Relaxed surfaces of Pt9Cu6Ge2Co31 (P3m1)

Miller indices refer to the conventional cell with roughly a = 5.2 Å, c = 24.8 Å. A slab's termination, or an adsorbate's site, needn't be the most stable one. Unless it was free, the lattice is the bulk crystal's, which may come from another functional.

A (0001) slab (31 Co, 6 Cu, 2 Ge and 9 Pt atoms, net moment 60.7 μB), relaxed in r2SCAN with the first 32 atoms held:
48
Lattice="5.1553 0 0 -2.5777 4.4646 0 0 0 37.0458" pbc="T T F"
Co 0 1.434 11.121
Co -1.336 3.748 11.121
Co 1.336 3.748 11.121
Pt 2.578 1.488 11.201
Co 1.211 0.699 13.237
Co 3.944 0.699 13.237
Pt 0 2.976 13.204
Co 2.578 3.066 13.237
Co 0 1.407 15.278
Pt 2.578 1.488 15.293
Co -1.359 3.761 15.278
Co 1.359 3.761 15.278
Pt 0 2.976 17.345
Co 1.217 0.703 17.36
Co 3.938 0.703 17.36
Co 2.578 3.06 17.36
Co 0 1.405 19.408
Pt 2.578 1.488 19.433
Co -1.361 3.762 19.408
Co 1.361 3.762 19.408
Co 1.213 0.7 21.489
Co 3.942 0.7 21.489
Pt 0 2.976 21.476
Co 2.578 3.064 21.489
Co 0 1.429 23.546
Pt 2.578 1.488 23.54
Co -1.34 3.75 23.546
Co 1.34 3.75 23.546
Co 1.243 0.717 25.615
Co 3.913 0.717 25.615
Ge 0 2.976 25.611
Co 2.578 3.03 25.615
Ge 2.578 1.488 6.988
Co 0 1.478 7.237
Co -1.298 3.726 7.237
Co 1.298 3.726 7.237
Co 1.275 0.736 9.14
Co 3.881 0.736 9.14
Co 2.578 2.993 9.14
Co 0 2.976 9.172
Pt 2.578 1.488 27.738
Cu 0 1.465 27.754
Cu -1.309 3.732 27.754
Cu 1.309 3.732 27.754
Cu 1.274 0.735 29.897
Cu 3.882 0.735 29.897
Pt 0 2.976 29.857
Cu 2.578 2.994 29.897

A (0001) slab with C added as an adsorbate (1 C, 31 Co, 6 Cu, 2 Ge and 9 Pt atoms, net moment 57.9 μB), relaxed in r2SCAN with the first 40 atoms held:
49
Lattice="5.1553 0 0 -2.5777 4.4646 0 0 0 37.0458" pbc="T T F"
Cu 1.274 0.735 5.898
Cu 3.882 0.735 5.898
Pt 0 2.976 5.939
Cu 2.578 2.994 5.898
Cu 0 1.465 8.042
Cu -1.309 3.732 8.042
Cu 1.309 3.732 8.042
Pt 2.578 1.488 8.058
Co 1.243 0.717 10.18
Co 3.913 0.717 10.18
Ge 0 2.976 10.185
Co 2.578 3.03 10.18
Co 0 1.429 12.25
Pt 2.578 1.488 12.256
Co -1.34 3.75 12.25
Co 1.34 3.75 12.25
Co 1.213 0.7 14.307
Co 3.942 0.7 14.307
Pt 0 2.976 14.319
Co 2.578 3.064 14.307
Co 0 1.405 16.388
Pt 2.578 1.488 16.363
Co -1.361 3.762 16.388
Co 1.361 3.762 16.388
Co 1.217 0.703 18.436
Co 3.938 0.703 18.436
Co 2.578 3.06 18.436
Pt 0 2.976 18.451
Co 0 1.407 20.517
Pt 2.578 1.488 20.503
Co -1.359 3.761 20.517
Co 1.359 3.761 20.517
Co 1.211 0.699 22.559
Co 3.944 0.699 22.559
Pt 0 2.976 22.592
Co 2.578 3.066 22.559
Pt 2.578 1.488 24.595
Co 0 1.434 24.675
Co -1.336 3.748 24.675
Co 1.336 3.748 24.675
Co 1.264 0.73 26.646
Co 3.891 0.73 26.646
Co 0 2.976 26.646
Co 2.578 3.005 26.646
Ge 2.578 1.488 28.649
Co 0 1.445 28.659
Co -1.326 3.742 28.659
Co 1.327 3.742 28.659
C 0 2.977 29.523

A (0001) slab with CH3 added as an adsorbate (1 C, 31 Co, 6 Cu, 2 Ge, 3 H and 9 Pt atoms, net moment 60.2 μB), relaxed in r2SCAN with the first 40 atoms held:
52
Lattice="5.1553 0 0 -2.5777 4.4646 0 0 0 37.0458" pbc="T T F"
Cu 1.274 0.735 5.898
Cu 3.882 0.735 5.898
Pt 0 2.976 5.939
Cu 2.578 2.994 5.898
Cu 0 1.465 8.042
Cu -1.309 3.732 8.042
Cu 1.309 3.732 8.042
Pt 2.578 1.488 8.058
Co 1.243 0.717 10.18
Co 3.913 0.717 10.18
Ge 0 2.976 10.185
Co 2.578 3.03 10.18
Co 0 1.429 12.25
Pt 2.578 1.488 12.256
Co -1.34 3.75 12.25
Co 1.34 3.75 12.25
Co 1.213 0.7 14.307
Co 3.942 0.7 14.307
Pt 0 2.976 14.319
Co 2.578 3.064 14.307
Co 0 1.405 16.388
Pt 2.578 1.488 16.363
Co -1.361 3.762 16.388
Co 1.361 3.762 16.388
Co 1.217 0.703 18.436
Co 3.938 0.703 18.436
Co 2.578 3.06 18.436
Pt 0 2.976 18.451
Co 0 1.407 20.517
Pt 2.578 1.488 20.503
Co -1.359 3.761 20.517
Co 1.359 3.761 20.517
Co 1.211 0.699 22.559
Co 3.944 0.699 22.559
Pt 0 2.976 22.592
Co 2.578 3.066 22.559
Pt 2.578 1.488 24.595
Co 0 1.434 24.675
Co -1.336 3.748 24.675
Co 1.336 3.748 24.675
Co 0 2.976 26.622
Co 1.256 0.725 26.651
Co 3.899 0.725 26.651
Co 2.578 3.014 26.651
Co 0 1.476 28.622
Ge 2.578 1.488 28.644
Co -1.299 3.727 28.622
Co 1.299 3.727 28.622
C 0 2.976 30.206
H 0 1.959 30.643
H -0.882 3.485 30.643
H 0.881 3.486 30.643

A (0001) slab with CH3 added as an adsorbate (1 C, 31 Co, 6 Cu, 2 Ge, 3 H and 9 Pt atoms, net moment 60.2 μB), relaxed in r2SCAN with the first 40 atoms held:
52
Lattice="5.1553 0 0 -2.5777 4.4646 0 0 0 37.0458" pbc="T T F"
Cu 1.274 0.735 5.898
Cu 3.882 0.735 5.898
Pt 0 2.976 5.939
Cu 2.578 2.994 5.898
Cu 0 1.465 8.042
Cu -1.309 3.732 8.042
Cu 1.309 3.732 8.042
Pt 2.578 1.488 8.058
Co 1.243 0.717 10.18
Co 3.913 0.717 10.18
Ge 0 2.976 10.185
Co 2.578 3.03 10.18
Co 0 1.429 12.25
Pt 2.578 1.488 12.256
Co -1.34 3.75 12.25
Co 1.34 3.75 12.25
Co 1.213 0.7 14.307
Co 3.942 0.7 14.307
Pt 0 2.976 14.319
Co 2.578 3.064 14.307
Co 0 1.405 16.388
Pt 2.578 1.488 16.363
Co -1.361 3.762 16.388
Co 1.361 3.762 16.388
Co 1.217 0.703 18.436
Co 3.938 0.703 18.436
Co 2.578 3.06 18.436
Pt 0 2.976 18.451
Co 0 1.407 20.517
Pt 2.578 1.488 20.503
Co -1.359 3.761 20.517
Co 1.359 3.761 20.517
Co 1.211 0.699 22.559
Co 3.944 0.699 22.559
Pt 0 2.976 22.592
Co 2.578 3.066 22.559
Pt 2.578 1.488 24.595
Co 0 1.434 24.675
Co -1.336 3.748 24.675
Co 1.336 3.748 24.675
Co 1.26 0.727 26.636
Co 3.897 0.727 26.636
Co 2.579 3.012 26.637
Co 0.001 2.977 26.67
Co 0.003 1.487 28.637
Ge 2.58 1.489 28.647
Co -1.288 3.723 28.638
Co 1.293 3.722 28.637
C -2.574 4.464 30.206
H 0.003 1.019 30.645
H -1.691 3.954 30.645
H 1.698 3.954 30.644

A (0001) slab with CH3 added as an adsorbate (1 C, 31 Co, 6 Cu, 2 Ge, 3 H and 9 Pt atoms, net moment 60.2 μB), relaxed in r2SCAN with the first 40 atoms held:
52
Lattice="5.1553 0 0 -2.5777 4.4646 0 0 0 37.0458" pbc="T T F"
Ge 2.578 1.488 5.738
Co 0 1.478 5.987
Co -1.298 3.726 5.987
Co 1.298 3.726 5.987
Co 1.275 0.736 7.89
Co 3.881 0.736 7.89
Co 0 2.976 7.922
Co 2.578 2.993 7.89
Co 0 1.434 9.871
Co -1.336 3.748 9.871
Co 1.336 3.748 9.871
Pt 2.578 1.488 9.951
Co 1.211 0.699 11.987
Co 3.944 0.699 11.987
Pt 0 2.976 11.954
Co 2.578 3.066 11.987
Co 0 1.407 14.028
Pt 2.578 1.488 14.043
Co -1.359 3.761 14.028
Co 1.359 3.761 14.028
Co 1.217 0.703 16.11
Co 3.938 0.703 16.11
Pt 0 2.976 16.095
Co 2.578 3.06 16.11
Co 0 1.405 18.158
Pt 2.578 1.488 18.183
Co -1.361 3.762 18.158
Co 1.361 3.762 18.158
Co 1.213 0.7 20.239
Co 3.942 0.7 20.239
Pt 0 2.976 20.226
Co 2.578 3.064 20.239
Co 0 1.429 22.296
Pt 2.578 1.488 22.29
Co -1.34 3.75 22.296
Co 1.34 3.75 22.296
Co 1.243 0.717 24.365
Co 3.913 0.717 24.365
Ge 0 2.976 24.361
Co 2.578 3.03 24.365
Cu 0 1.482 26.529
Pt 2.578 1.488 26.491
Cu -1.294 3.724 26.53
Cu 1.294 3.724 26.53
Cu 1.277 0.737 28.646
Cu 3.878 0.737 28.646
Cu 2.578 2.99 28.646
Pt 0 2.976 28.784
C 0 2.975 30.872
H 0 1.949 31.238
H -0.888 3.487 31.241
H 0.888 3.487 31.241
